Relaxed point defects in BaTe (Fm-3m)

Each is one defect in a periodic cell, named by the atoms that it adds and removes. Nearby atoms may have rearranged, and its site needn't be the most stable one. Unless it was free, the lattice is the bulk crystal's, which may come from another functional.

One Te vacancy (Ba27Te26, charge +2), relaxed in r2SCAN:
53
Lattice="10.5948 0 -10.5948 0 10.5948 -10.5948 10.5948 10.5948 0" pbc="T T T"
Te 10.648 10.643 -17.665
Te 17.606 17.602 -17.665
Ba 21.174 17.671 -17.665
Ba 17.676 21.17 -17.664
Te 14.127 10.641 -14.183
Te 10.645 14.122 -14.186
Te 17.608 14.122 -14.188
Te 14.127 17.604 -14.183
Ba 7.071 7.067 -14.126
Te 10.603 7.055 -14.142
Ba 14.129 7.074 -14.115
Te 7.06 10.599 -14.14
Ba 10.59 10.585 -14.127
Ba 7.077 14.124 -14.117
Ba 21.175 14.124 -14.118
Ba 14.129 21.171 -14.113
Ba 14.128 14.123 -13.899
Te 10.647 3.53 -10.553
Te 7.058 7.057 -10.595
Ba 10.589 7.068 -10.611
Ba 7.07 10.588 -10.608
Te 10.604 10.599 -10.595
Ba 14.129 10.577 -10.615
Te 17.658 10.598 -10.594
Te 7.015 14.123 -10.553
Ba 10.581 14.126 -10.617
Ba 17.676 14.125 -10.619
Te 10.602 17.654 -10.595
Ba 14.127 17.672 -10.616
Te 14.126 7.01 -10.547
Te 3.531 10.643 -10.547
Te 14.128 14.125 -10.549
Te 7.012 3.529 -7.07
Ba 10.364 3.528 -7.074
Te 3.53 7.011 -7.068
Te 10.646 7.008 -7.072
Ba 7.078 7.077 -7.068
Ba 14.127 7.293 -7.067
Ba 3.532 10.36 -7.068
Te 7.011 10.643 -7.07
Ba 10.579 10.577 -7.07
Te 14.128 10.642 -7.066
Ba 7.3 14.123 -7.072
Te 10.646 14.124 -7.07
Ba 14.125 14.125 -7.067
Te 3.532 3.527 -3.587
Te 7.059 7.053 -3.544
Ba 10.59 7.066 -3.531
Ba 7.072 10.583 -3.53
Te 10.604 10.598 -3.543
Ba 3.533 3.529 -0.238
Ba 7.07 7.065 -0.013
Ba 10.59 10.587 -0.013

One Te vacancy (Ba27Te26, charge +1, atomic moments summing to 0.2 μB), relaxed in r2SCAN:
53
Lattice="10.5948 0 -10.5948 0 10.5948 -10.5948 10.5948 10.5948 0" pbc="T T T"
Te 10.619 10.615 -17.669
Te 17.637 17.633 -17.664
Ba 21.183 17.663 -17.665
Ba 17.668 21.178 -17.664
Te 14.129 10.615 -14.157
Te 10.62 14.123 -14.158
Te 17.637 14.123 -14.155
Te 14.128 17.632 -14.155
Ba 7.071 7.067 -14.126
Te 10.601 7.055 -14.138
Ba 14.129 7.068 -14.125
Te 7.06 10.597 -14.137
Ba 10.592 10.587 -14.128
Ba 7.073 14.124 -14.126
Ba 14.132 14.124 -14.064
Ba 21.182 14.124 -14.124
Ba 14.128 21.178 -14.124
Te 10.618 3.526 -10.579
Te 14.126 7.036 -10.577
Te 7.059 7.055 -10.596
Ba 10.59 7.066 -10.608
Te 3.529 10.615 -10.578
Ba 7.067 10.588 -10.606
Te 10.598 10.597 -10.594
Ba 14.128 10.584 -10.609
Te 17.657 10.599 -10.595
Te 7.041 14.124 -10.578
Ba 10.589 14.127 -10.61
Te 14.124 14.124 -10.602
Ba 17.667 14.124 -10.611
Te 10.601 17.656 -10.596
Ba 14.127 17.664 -10.61
Te 7.066 3.527 -7.069
Ba 10.527 3.529 -7.074
Te 10.619 7.037 -7.071
Te 3.532 7.062 -7.071
Ba 7.071 7.068 -7.069
Ba 14.128 7.131 -7.068
Ba 3.532 10.521 -7.07
Te 7.04 10.616 -7.068
Ba 10.588 10.584 -7.067
Te 14.127 10.591 -7.069
Ba 7.134 14.125 -7.064
Te 10.595 14.122 -7.073
Ba 14.128 14.124 -7.069
Te 3.536 3.528 -3.535
Te 7.062 7.056 -3.543
Ba 10.591 7.065 -3.533
Ba 7.071 10.585 -3.531
Te 10.602 10.598 -3.54
Ba 3.528 3.528 -0.074
Ba 7.069 7.066 -0.011
Ba 10.589 10.585 -0.014

One Ba vacancy (Ba26Te27, charge -2), relaxed in r2SCAN:
53
Lattice="10.5948 0 -10.5948 0 10.5948 -10.5948 10.5948 10.5948 0" pbc="T T T"
Te 14.134 14.134 -17.653
Te 10.596 10.594 -17.56
Te 17.649 17.649 -17.649
Te 10.595 7.049 -14.142
Ba 7.071 7.069 -14.12
Ba 14.12 7.072 -14.122
Te 7.051 10.593 -14.145
Ba 10.596 10.594 -14.133
Te 14.141 10.595 -14.145
Ba 7.072 14.119 -14.122
Te 10.597 14.14 -14.145
Ba 14.121 14.118 -14.123
Te 17.651 14.134 -14.136
Te 14.137 17.647 -14.136
Ba 7.126 3.47 -10.597
Te 10.597 3.633 -10.598
Te 7.05 7.048 -10.596
Te 14.142 7.049 -10.597
Ba 10.596 7.059 -10.596
Te 3.636 10.595 -10.597
Ba 7.06 10.594 -10.599
Te 10.595 10.594 -10.596
Ba 14.132 10.594 -10.598
Te 17.557 10.593 -10.598
Te 7.05 14.139 -10.598
Ba 10.596 14.129 -10.598
Te 14.144 14.14 -10.599
Te 10.596 17.554 -10.597
Ba 7.125 17.717 -10.595
Ba 14.067 17.718 -10.598
Te 7.056 3.538 -7.058
Ba 10.595 3.47 -7.127
Te 10.595 7.047 -7.05
Te 3.539 7.054 -7.058
Ba 7.07 7.069 -7.071
Ba 14.119 7.069 -7.072
Ba 3.47 10.594 -7.128
Te 7.049 10.594 -7.052
Ba 10.596 10.593 -7.061
Te 14.142 10.595 -7.053
Ba 17.716 10.594 -7.124
Ba 7.069 14.118 -7.072
Te 10.595 14.138 -7.051
Ba 14.12 14.12 -7.074
Ba 10.594 17.716 -7.125
Te 10.595 10.595 -3.637
Ba 0.001 3.472 -3.475
Te 3.541 3.54 -3.542
Te 7.055 7.054 -3.541
Ba 10.597 7.123 -3.473
Ba 7.125 10.594 -3.474
Ba 14.071 10.593 -3.478
Ba 3.473 3.471 -0.003

One Ba vacancy (Ba26Te27, charge -1, atomic moments summing to 0.5 μB), relaxed in r2SCAN:
53
Lattice="10.5948 0 -10.5948 0 10.5948 -10.5948 10.5948 10.5948 0" pbc="T T T"
Te 14.131 14.128 -17.657
Te 17.652 17.653 -17.654
Te 10.591 10.594 -17.576
Ba 10.597 3.499 -14.076
Ba 7.068 7.065 -14.125
Te 10.597 7.063 -14.144
Te 7.06 10.594 -14.131
Ba 10.6 10.594 -14.133
Te 14.132 10.595 -14.133
Ba 7.069 14.123 -14.125
Te 10.597 14.125 -14.143
Ba 14.125 14.125 -14.127
Te 17.655 14.129 -14.133
Ba 10.597 17.689 -14.077
Te 14.134 17.654 -14.135
Ba 7.119 3.5 -10.595
Ba 14.075 3.5 -10.599
Te 10.598 3.628 -10.597
Te 7.05 7.064 -10.596
Ba 10.595 7.052 -10.598
Te 14.14 7.063 -10.598
Te 3.618 10.594 -10.602
Ba 7.061 10.594 -10.592
Te 10.595 10.594 -10.596
Ba 14.13 10.594 -10.602
Te 17.574 10.594 -10.593
Te 7.052 14.125 -10.597
Ba 10.597 14.136 -10.597
Te 14.144 14.125 -10.599
Te 10.595 17.559 -10.598
Ba 7.116 17.688 -10.596
Ba 14.074 17.689 -10.599
Ba 7.101 -0.001 -7.102
Te 7.058 3.534 -7.059
Ba 10.594 3.499 -7.118
Te 3.536 7.059 -7.062
Ba 7.066 7.063 -7.068
Te 10.595 7.062 -7.053
Ba 14.123 7.064 -7.069
Ba 3.489 10.593 -7.108
Te 7.058 10.594 -7.061
Ba 10.59 10.594 -7.061
Te 14.13 10.594 -7.064
Ba 7.066 14.124 -7.068
Te 10.595 14.125 -7.052
Ba 14.124 14.124 -7.069
Ba 10.593 17.689 -7.119
Te 10.6 10.594 -3.618
Te 3.539 3.534 -3.539
Ba 3.53 7.064 -3.532
Te 7.06 7.06 -3.538
Ba 7.107 10.594 -3.493
Ba 14.09 10.594 -3.498

Te in place of one Ba atom (Ba26Te28, charge +2), relaxed in r2SCAN:
54
Lattice="10.5948 0 -10.5948 0 10.5948 -10.5948 10.5948 10.5948 0" pbc="T T T"
Te 10.578 10.591 -18.046
Te 14.113 14.113 -17.681
Ba 17.647 14.136 -17.65
Ba 14.137 17.646 -17.654
Te 17.668 17.667 -17.67
Ba 10.604 10.597 -14.158
Te 10.6 7.076 -14.117
Te 7.084 10.595 -14.11
Te 14.125 10.595 -14.126
Te 10.599 14.115 -14.119
Ba 14.142 14.138 -14.146
Te 17.677 14.115 -14.117
Ba 10.602 17.648 -14.139
Ba 17.652 17.648 -14.139
Te 14.121 17.668 -14.123
Te 10.594 3.13 -10.598
Ba 7.053 3.544 -10.595
Te 7.081 7.079 -10.596
Ba 10.599 7.059 -10.601
Te 14.117 7.076 -10.601
Te 3.13 10.593 -10.618
Ba 7.057 10.597 -10.594
Te 10.598 10.598 -10.609
Ba 14.14 10.595 -10.609
Te 18.064 10.598 -10.58
Te 7.078 14.113 -10.597
Ba 10.597 14.142 -10.603
Te 14.115 14.112 -10.602
Ba 7.057 17.648 -10.594
Ba 14.141 17.647 -10.603
Te 10.599 18.048 -10.596
Ba 3.542 3.543 -7.059
Te 7.072 3.524 -7.076
Ba 10.592 3.54 -7.057
Te 3.521 7.075 -7.083
Ba 7.053 7.054 -7.054
Te 10.595 7.079 -7.08
Ba 3.533 10.594 -7.068
Te 7.071 10.595 -7.073
Ba 10.588 10.595 -7.076
Te 14.106 10.595 -7.088
Te 10.595 14.11 -7.081
Ba 10.594 17.647 -7.057
Ba 7.046 0 -7.048
Ba 3.554 0 -3.555
Ba 3.549 7.052 -3.55
Ba 0.007 3.543 -3.547
Te 3.526 3.521 -3.528
Ba 7.057 3.544 -3.545
Te 7.083 7.078 -3.521
Ba 7.064 10.596 -3.537
Te 10.615 10.597 -3.112
Ba 3.545 3.541 -0.009
Te 10.599 10.595 -0.007

Te in place of one Ba atom (Ba26Te28, charge -2), relaxed in r2SCAN:
54
Lattice="10.5948 0 -10.5948 0 10.5948 -10.5948 10.5948 10.5948 0" pbc="T T T"
Ba 10.613 7.1 -17.674
Ba 14.043 10.59 -17.729
Ba 10.612 14.083 -17.675
Te 14.153 14.126 -17.631
Te 17.669 17.653 -17.637
Ba 7.125 10.59 -17.52
Te 10.587 10.592 -17.528
Ba 17.564 10.589 -14.208
Te 17.628 14.135 -14.156
Ba 7.081 7.04 -14.101
Te 10.596 7.028 -14.108
Ba 14.11 7.045 -14.103
Te 7.101 10.591 -14.057
Ba 10.601 10.593 -14.112
Te 14.088 10.591 -14.124
Ba 7.081 14.141 -14.099
Ba 14.111 14.137 -14.104
Te 10.597 14.159 -14.108
Te 14.144 17.652 -14.117
Ba 10.574 3.421 -13.987
Ba 3.612 10.592 -14.046
Ba 10.574 17.762 -13.986
Te 19.816 10.592 -11.849
Te 7.085 7.008 -10.588
Ba 3.524 7.096 -10.577
Ba 10.624 7.075 -10.564
Te 14.192 7.067 -10.587
Te 3.639 10.593 -10.585
Ba 7.054 10.591 -10.571
Te 10.565 10.595 -10.594
Ba 14 10.591 -10.594
Ba 17.813 13.994 -10.62
Ba 3.523 14.088 -10.577
Ba 10.622 14.114 -10.564
Te 14.192 14.117 -10.587
Te 7.084 14.177 -10.587
Ba 7.216 17.783 -10.62
Te 10.683 3.705 -10.52
Te 10.684 17.485 -10.519
Te 17.308 10.592 -10.278
Ba 7.083 7.038 -7.078
Ba 14.132 7.072 -7.061
Te 7.05 10.589 -7.088
Ba 10.579 10.592 -7.137
Ba 7.084 14.14 -7.078
Ba 14.132 14.11 -7.059
Te 7.075 3.526 -7.041
Te 3.558 7.056 -7.036
Te 10.601 7.063 -7.004
Te 14.134 10.59 -7.03
Te 10.602 14.121 -7
Te 10.833 10.591 -3.802
Te 7.03 7.045 -3.562
Te 3.549 3.53 -3.522

Te in place of one Ba atom (Ba26Te28, charge -4), relaxed in r2SCAN:
54
Lattice="10.5948 0 -10.5948 0 10.5948 -10.5948 10.5948 10.5948 0" pbc="T T T"
Te 11.62 11.599 -20.163
Ba 13.877 10.599 -17.909
Te 17.614 17.609 -17.66
Ba 17.674 21.159 -17.701
Te 14.172 14.179 -17.62
Te 10.353 10.344 -17.17
Te 14.143 10.573 -14.179
Te 10.577 14.138 -14.18
Ba 14.09 14.09 -14.166
Te 17.612 14.129 -14.182
Te 14.134 17.611 -14.179
Te 10.616 7.047 -14.142
Ba 7.092 7.09 -14.108
Te 7.051 10.619 -14.145
Ba 7.055 14.1 -14.139
Ba 10.605 10.604 -13.983
Te 10.364 4.024 -10.838
Te 4.025 10.357 -10.843
Te 14.137 7.014 -10.62
Te 7.057 7.051 -10.585
Ba 10.607 7.208 -10.592
Ba 7.211 10.606 -10.594
Ba 14.152 10.56 -10.637
Te 17.551 10.578 -10.617
Te 7.015 14.136 -10.617
Te 14.105 14.104 -10.628
Ba 17.68 14.087 -10.632
Ba 10.563 14.151 -10.635
Te 10.577 17.552 -10.62
Ba 14.089 17.676 -10.631
Te 10.665 10.662 -10.529
Ba 10.591 3.272 -7.331
Te 7.011 3.52 -7.08
Te 3.52 7.011 -7.08
Te 10.575 7.014 -7.058
Ba 14.091 7.034 -7.107
Ba 7.054 7.054 -7.099
Te 7.017 10.574 -7.056
Te 14.104 10.568 -7.094
Ba 7.029 14.088 -7.108
Te 10.568 14.101 -7.094
Ba 14.091 14.091 -7.104
Ba 10.566 17.671 -7.11
Ba 10.56 10.558 -7.044
Te 3.52 3.519 -3.588
Te 7.05 7.048 -3.556
Te 10.581 10.577 -3.649
Ba 3.506 7.052 -3.546
Ba 10.597 7.103 -3.497
Ba 7.111 10.594 -3.494
Ba 14.09 10.565 -3.525
Ba 10.565 14.084 -3.518
Ba 3.27 3.272 -0.009
Ba 7.104 7.102 -0.007

Te in place of one Ba atom (Ba26Te28, charge +1, atomic moments summing to 0.6 μB), relaxed in r2SCAN:
54
Lattice="10.5948 0 -10.5948 0 10.5948 -10.5948 10.5948 10.5948 0" pbc="T T T"
Te 14.123 14.121 -17.679
Ba 17.654 14.131 -17.65
Ba 14.13 17.652 -17.658
Te 17.66 17.66 -17.669
Ba 10.595 7.103 -17.632
Ba 7.099 10.595 -17.618
Te 10.589 10.595 -17.575
Ba 14.079 10.594 -17.649
Ba 10.595 14.086 -17.634
Te 10.601 7.039 -14.094
Te 7.044 10.595 -14.082
Ba 10.604 10.596 -14.107
Te 14.163 10.594 -14.106
Ba 14.134 14.132 -14.145
Te 17.664 14.12 -14.116
Te 10.601 14.152 -14.098
Te 14.129 17.66 -14.125
Ba 17.659 17.651 -14.135
Te 10.595 3.124 -10.603
Ba 7.065 3.535 -10.596
Te 7.072 7.074 -10.595
Ba 10.598 7.053 -10.598
Te 14.124 7.071 -10.603
Te 3.13 10.594 -10.621
Ba 7.049 10.597 -10.587
Te 10.595 10.595 -10.599
Ba 14.135 10.594 -10.607
Te 18.079 10.597 -10.58
Te 7.069 14.118 -10.595
Ba 10.596 14.144 -10.601
Te 14.122 14.118 -10.604
Ba 7.067 17.657 -10.595
Ba 14.127 17.658 -10.603
Te 10.597 18.06 -10.598
Ba 3.535 3.536 -7.064
Te 7.065 3.53 -7.076
Te 10.596 7.036 -7.104
Te 3.529 7.068 -7.083
Ba 7.061 7.06 -7.055
Te 7.032 10.596 -7.091
Ba 10.591 10.594 -7.092
Te 14.153 10.594 -7.114
Te 10.595 14.153 -7.106
Ba 10.6 7.102 -3.566
Ba 7.116 10.595 -3.554
Te 10.606 10.596 -3.621
Ba 14.098 10.595 -3.58
Ba 10.599 14.09 -3.569
Te 3.534 3.53 -3.53
Ba 7.064 3.539 -3.541
Ba 3.541 7.058 -3.549
Te 7.071 7.07 -3.52
Te 0.001 0.002 -0.003
Ba 3.532 3.531 -0.009

Te in place of one Ba atom (Ba26Te28, charge -1, atomic moments summing to 0.5 μB), relaxed in r2SCAN:
54
Lattice="10.5948 0 -10.5948 0 10.5948 -10.5948 10.5948 10.5948 0" pbc="T T T"
Ba 10.596 14.05 -17.659
Ba 14.124 17.651 -17.651
Te 14.128 14.117 -17.645
Te 17.657 17.645 -17.624
Ba 7.131 10.585 -17.541
Te 10.592 10.579 -17.54
Te 17.616 14.16 -14.155
Te 10.605 7.033 -14.116
Ba 7.078 7.06 -14.099
Te 7.117 10.595 -14.062
Ba 10.624 10.575 -14.118
Te 14.145 10.587 -14.118
Ba 17.64 10.628 -14.135
Ba 7.074 14.135 -14.104
Te 10.595 14.119 -14.116
Ba 14.112 14.125 -14.118
Ba 21.158 14.093 -14.075
Te 14.148 17.646 -14.117
Ba 3.638 10.585 -14.046
Ba 10.617 17.645 -14.043
Te 20.048 11.055 -11.724
Te 10.62 3.609 -10.559
Te 7.065 7.031 -10.575
Te 14.149 7.041 -10.585
Ba 3.48 7.106 -10.578
Ba 10.599 7.056 -10.578
Te 3.639 10.58 -10.588
Ba 7.06 10.575 -10.554
Te 10.591 10.575 -10.588
Ba 14.039 10.58 -10.594
Ba 3.521 14.049 -10.583
Te 7.066 14.12 -10.584
Ba 10.604 14.117 -10.575
Te 14.148 14.115 -10.588
Ba 17.698 14.092 -10.615
Te 10.6 17.542 -10.579
Ba 7.134 17.645 -10.561
Te 17.45 10.572 -10.383
Ba 7.068 7.048 -7.052
Ba 0.006 7.105 -7.106
Ba 3.461 10.579 -7.126
Ba 10.583 10.581 -7.138
Ba 7.061 14.123 -7.068
Ba 14.123 14.104 -7.056
Te 7.062 3.524 -7.047
Te 3.542 7.041 -7.041
Te 10.593 7.044 -7.025
Te 7.061 10.585 -7.033
Te 14.141 10.577 -7.032
Te 10.59 14.114 -7.03
Te 10.795 10.573 -3.727
Te 3.536 3.525 -3.524
Ba 3.534 7.048 -3.516
Te 7.079 7.086 -3.505

Ba in place of one Te atom (Ba28Te26, charge +2, atomic moments summing to 0.5 μB), relaxed in r2SCAN:
54
Lattice="10.5948 0 -10.5948 0 10.5948 -10.5948 10.5948 10.5948 0" pbc="T T T"
Ba 17.693 17.703 -21.17
Ba 13.101 12.977 -18.722
Ba 10.572 7.059 -17.628
Ba 7.055 10.582 -17.624
Te 10.74 10.762 -17.627
Ba 17.709 14.142 -17.604
Te 17.645 17.654 -17.638
Ba 10.586 3.555 -14.119
Ba 7.083 7.087 -14.1
Te 10.62 7.082 -14.1
Ba 3.563 10.576 -14.13
Te 7.091 10.618 -14.098
Ba 10.624 10.619 -14.069
Te 14.162 10.594 -14.078
Ba 17.697 10.603 -14.079
Ba 7.072 14.133 -14.109
Ba 14.163 14.123 -14.086
Te 17.672 14.14 -14.105
Te 10.621 14.158 -14.114
Te 14.141 17.646 -14.138
Ba 10.613 17.703 -14.082
Ba 7.063 3.555 -10.596
Ba 3.559 7.055 -10.613
Te 7.086 7.082 -10.565
Ba 10.625 7.108 -10.558
Te 14.163 7.131 -10.611
Ba 7.115 10.616 -10.566
Te 10.622 10.627 -10.56
Ba 14.149 10.623 -10.57
Ba 10.607 14.147 -10.573
Te 14.136 14.144 -10.647
Te 10.63 17.68 -10.555
Te 17.685 10.634 -10.55
Te 3.569 10.746 -10.451
Te 7.048 14.155 -10.549
Te 10.744 3.526 -10.431
Ba 14.02 14.001 -7.172
Te 6.867 3.532 -7.053
Te 3.517 6.836 -7.071
Ba 14.11 7.067 -7.083
Ba 7.063 7.075 -7.045
Te 10.578 7.127 -7.02
Te 14.137 10.525 -7.043
Te 7.076 10.616 -7.028
Ba 10.608 10.624 -7.037
Te 10.541 14.146 -7.045
Ba 10.112 3.763 -6.895
Ba 3.712 10.061 -6.849
Te 3.533 3.53 -3.734
Ba 3.549 7.072 -3.526
Te 7.075 7.066 -3.519
Te 10.634 10.634 -3.503
Ba 3.673 3.767 -0.496
Ba 10.562 10.557 -0.033

Ba in place of one Te atom (Ba28Te26, charge +4), loosely relaxed in r2SCAN:
54
Lattice="10.5948 0 -10.5948 0 10.5948 -10.5948 10.5948 10.5948 0" pbc="T T T"
Ba 17.7 17.698 -21.172
Ba 13.009 13.01 -18.77
Ba 10.586 7.068 -17.628
Ba 7.068 10.584 -17.629
Te 10.798 10.798 -17.649
Te 17.642 17.64 -17.635
Ba 10.582 3.554 -14.12
Ba 7.094 7.093 -14.09
Te 10.63 7.076 -14.105
Ba 14.138 7.077 -14.102
Ba 3.554 10.585 -14.118
Te 7.076 10.627 -14.107
Ba 10.608 10.609 -14.06
Ba 17.699 10.608 -14.081
Te 14.148 10.66 -14.148
Ba 7.076 14.137 -14.108
Te 10.654 14.148 -14.148
Te 17.635 14.142 -14.143
Te 14.144 17.64 -14.137
Ba 10.608 17.698 -14.08
Ba 14.153 14.157 -13.906
Ba 7.061 3.554 -10.603
Ba 3.556 7.063 -10.599
Te 7.078 7.075 -10.552
Ba 10.609 7.122 -10.574
Ba 7.125 10.608 -10.575
Te 10.628 10.625 -10.556
Ba 14.141 10.59 -10.594
Ba 10.594 14.14 -10.594
Te 14.138 14.136 -10.599
Te 14.148 7.029 -10.519
Te 17.666 10.636 -10.549
Te 7.037 14.147 -10.531
Te 10.639 17.665 -10.546
Te 10.799 3.536 -10.386
Te 3.538 10.798 -10.386
Ba 14.008 14.007 -7.179
Te 6.799 3.528 -7.065
Te 3.531 6.798 -7.061
Te 10.665 7.032 -7.035
Ba 7.083 7.079 -7.045
Ba 14.159 7.274 -7.024
Ba 10.591 10.589 -7.042
Te 14.138 10.586 -7.046
Te 7.037 10.66 -7.037
Te 10.587 14.137 -7.047
Ba 7.275 14.157 -7.031
Ba 9.963 3.726 -6.863
Ba 3.73 9.964 -6.86
Te 3.526 3.527 -3.793
Te 7.066 7.067 -3.524
Te 10.637 10.636 -3.517
Ba 3.728 3.725 -0.631
Ba 10.517 10.517 -0.07

Ba in place of one Te atom (Ba28Te26, charge -2, atomic moments summing to 0.6 μB), relaxed in r2SCAN:
54
Lattice="10.5948 0 -10.5948 0 10.5948 -10.5948 10.5948 10.5948 0" pbc="T T T"
Ba 14.02 13.334 -18.251
Te 10.678 10.639 -17.664
Ba 7.08 10.589 -17.639
Te 17.667 17.68 -17.644
Ba 21.168 17.653 -17.645
Ba 14.124 14.107 -14.206
Ba 10.575 3.549 -14.117
Ba 7.056 7.082 -14.125
Te 10.597 7.076 -14.115
Ba 3.532 10.59 -14.113
Te 7.063 10.619 -14.101
Ba 10.62 10.63 -14.125
Te 14.134 10.562 -14.053
Ba 17.641 10.634 -14.12
Te 10.549 14.151 -14.081
Te 17.692 14.164 -14.073
Te 14.124 17.678 -14.109
Te 14.107 14.151 -10.661
Ba 10.601 0.033 -10.569
Ba 7.055 3.558 -10.595
Te 7.061 7.092 -10.582
Ba 10.604 7.09 -10.571
Ba 17.645 7.095 -10.574
Te 14.121 7.15 -10.624
Ba 7.051 10.631 -10.559
Te 10.585 10.616 -10.578
Ba 14.123 10.634 -10.579
Te 17.668 10.63 -10.577
Te 7.009 14.149 -10.555
Ba 10.571 14.149 -10.592
Te 10.593 17.692 -10.577
Ba 14.12 17.661 -10.607
Te 10.655 3.545 -10.522
Te 3.523 10.73 -10.429
Ba 14.09 13.99 -7.174
Te 3.521 6.798 -7.065
Ba 14.114 7.042 -7.083
Ba 7.06 7.056 -7.05
Te 10.564 7.083 -7.056
Te 6.993 10.621 -7.052
Te 10.601 14.116 -7.056
Te 6.981 3.526 -7.049
Ba 10.354 3.598 -6.977
Te 14.12 10.52 -7.034
Ba 10.561 10.587 -7.05
Ba 7.181 14.176 -6.994
Ba 3.547 10.053 -6.855
Te 3.523 3.523 -3.723
Ba 7.055 3.554 -3.519
Ba 3.531 7.061 -3.527
Te 7.053 7.089 -3.524
Ba 10.592 7.078 -3.524
Te 10.596 10.618 -3.508
Ba 3.545 3.724 -0.43

Ba in place of one Te atom (Ba28Te26, charge -4), relaxed in r2SCAN:
54
Lattice="10.5948 0 -10.5948 0 10.5948 -10.5948 10.5948 10.5948 0" pbc="T T T"
Ba 10.613 10.614 -21.166
Ba 17.629 17.628 -21.174
Te 10.575 10.566 -17.668
Ba 14.117 14.065 -17.664
Te 17.663 17.668 -17.66
Ba 17.662 21.181 -17.656
Ba 10.606 10.611 -14.152
Ba 17.62 10.613 -14.158
Ba 17.62 17.626 -14.158
Te 10.583 7.06 -14.127
Ba 3.529 10.586 -14.116
Te 7.055 10.579 -14.13
Te 14.119 10.568 -14.121
Ba 7.067 14.121 -14.116
Te 10.553 14.118 -14.102
Te 17.691 14.119 -14.089
Ba 21.175 14.119 -14.127
Ba 10.605 17.628 -14.149
Te 14.118 17.669 -14.115
Ba 14.105 14.119 -14.024
Te 10.541 3.523 -10.641
Ba 10.611 7.031 -10.573
Te 7.058 7.06 -10.602
Te 14.111 7.072 -10.613
Te 3.514 10.567 -10.61
Ba 7.03 10.61 -10.58
Te 10.587 10.58 -10.598
Ba 14.113 10.584 -10.617
Te 17.656 10.584 -10.601
Te 7.083 14.117 -10.628
Ba 10.569 14.121 -10.616
Te 14.109 14.113 -10.567
Ba 17.649 14.119 -10.606
Ba 14.112 17.645 -10.616
Te 10.587 17.664 -10.598
Te 7.021 3.521 -7.065
Ba 10.48 3.522 -7.057
Te 3.521 6.978 -7.069
Ba 7.066 7.052 -7.062
Te 10.573 7.073 -7.072
Ba 14.119 7.237 -7.066
Ba 3.52 10.366 -7.069
Te 7.062 10.569 -7.065
Ba 10.57 10.585 -7.072
Te 14.115 10.634 -7.071
Ba 7.168 14.119 -7.077
Te 10.619 14.113 -7.074
Ba 14.116 14.106 -7.07
Ba 10.57 17.644 -7.073
Te 3.526 3.522 -3.569
Ba 3.528 7.053 -3.523
Te 7.053 7.067 -3.536
Te 10.581 10.583 -3.53
Ba 3.532 3.522 -0.107

Ba in place of one Te atom (Ba28Te26, charge +3, atomic moments summing to 0.2 μB), loosely relaxed in r2SCAN:
54
Lattice="10.5948 0 -10.5948 0 10.5948 -10.5948 10.5948 10.5948 0" pbc="T T T"
Ba 17.704 17.701 -21.166
Ba 13.015 13.019 -18.764
Ba 10.581 7.06 -17.626
Ba 7.061 10.58 -17.625
Te 10.774 10.775 -17.619
Ba 17.699 14.158 -17.619
Ba 14.162 17.702 -17.617
Te 17.67 17.666 -17.633
Ba 10.578 3.557 -14.127
Ba 7.092 7.091 -14.092
Te 10.627 7.082 -14.101
Ba 14.138 7.074 -14.108
Ba 3.559 10.58 -14.123
Te 7.084 10.622 -14.101
Ba 10.617 10.617 -14.052
Te 14.156 10.625 -14.11
Ba 17.705 10.612 -14.075
Ba 7.073 14.135 -14.112
Te 17.666 14.145 -14.112
Te 10.622 14.153 -14.114
Ba 14.161 14.158 -14.081
Ba 10.614 17.7 -14.076
Te 14.147 17.666 -14.11
Te 14.136 14.138 -10.661
Ba 7.057 3.557 -10.606
Ba 3.558 7.06 -10.603
Te 7.083 7.081 -10.557
Ba 10.616 7.131 -10.568
Te 14.155 7.068 -10.554
Ba 7.132 10.616 -10.567
Te 10.633 10.63 -10.551
Ba 14.149 10.6 -10.583
Ba 10.602 14.149 -10.584
Te 7.072 14.153 -10.564
Te 17.681 10.638 -10.545
Te 10.64 17.681 -10.545
Te 10.77 3.562 -10.413
Te 3.562 10.771 -10.409
Ba 13.985 13.989 -7.199
Te 6.805 3.525 -7.063
Te 3.528 6.812 -7.062
Ba 7.076 7.074 -7.046
Te 10.63 7.067 -7.03
Te 14.14 10.526 -7.044
Te 7.075 10.623 -7.028
Ba 10.602 10.6 -7.035
Te 10.524 14.138 -7.049
Ba 10.004 3.743 -6.846
Ba 3.752 10.011 -6.839
Te 3.527 3.526 -3.783
Te 7.069 7.069 -3.521
Te 10.639 10.637 -3.504
Ba 3.744 3.744 -0.583
Ba 10.541 10.542 -0.049

Ba in place of one Te atom (Ba28Te26, charge +1, atomic moments summing to 0.9 μB), relaxed in r2SCAN:
54
Lattice="10.5948 0 -10.5948 0 10.5948 -10.5948 10.5948 10.5948 0" pbc="T T T"
Ba 17.691 17.698 -21.172
Ba 13.048 13.021 -18.733
Ba 10.576 7.06 -17.629
Ba 7.067 10.574 -17.625
Te 10.712 10.703 -17.637
Te 17.641 17.639 -17.643
Ba 10.579 3.559 -14.123
Ba 7.077 7.078 -14.108
Te 10.611 7.089 -14.097
Ba 14.139 7.068 -14.116
Ba 3.559 10.574 -14.117
Te 7.093 10.613 -14.093
Ba 10.636 10.634 -14.094
Te 14.175 10.577 -14.058
Ba 17.7 10.606 -14.08
Ba 7.07 14.138 -14.112
Ba 14.115 14.105 -14.13
Te 17.648 14.136 -14.133
Te 10.587 14.174 -14.068
Te 14.138 17.638 -14.139
Ba 10.609 17.698 -14.087
Te 14.137 14.141 -10.651
Ba 7.063 3.559 -10.607
Ba 3.555 7.061 -10.609
Te 7.088 7.089 -10.573
Ba 10.627 7.097 -10.557
Te 14.164 7.119 -10.603
Te 10.614 10.62 -10.568
Ba 14.146 10.621 -10.565
Te 17.685 10.632 -10.555
Ba 10.617 14.149 -10.564
Te 7.116 14.174 -10.597
Te 10.624 17.683 -10.559
Te 10.713 3.55 -10.47
Ba 7.089 10.635 -10.548
Te 3.547 10.703 -10.473
Te 6.906 3.526 -7.057
Te 3.525 6.902 -7.064
Ba 14.106 7.06 -7.08
Ba 14.033 14.037 -7.15
Ba 7.056 14.106 -7.071
Ba 7.069 7.07 -7.046
Te 10.583 7.119 -7.018
Te 14.142 10.535 -7.039
Te 7.127 10.58 -7.01
Ba 10.618 10.623 -7.038
Te 10.534 14.141 -7.045
Ba 10.2 3.715 -6.883
Ba 3.728 10.195 -6.863
Te 3.531 3.525 -3.684
Te 7.073 7.074 -3.517
Te 10.63 10.632 -3.5
Ba 3.708 3.716 -0.39
Ba 10.573 10.571 -0.018
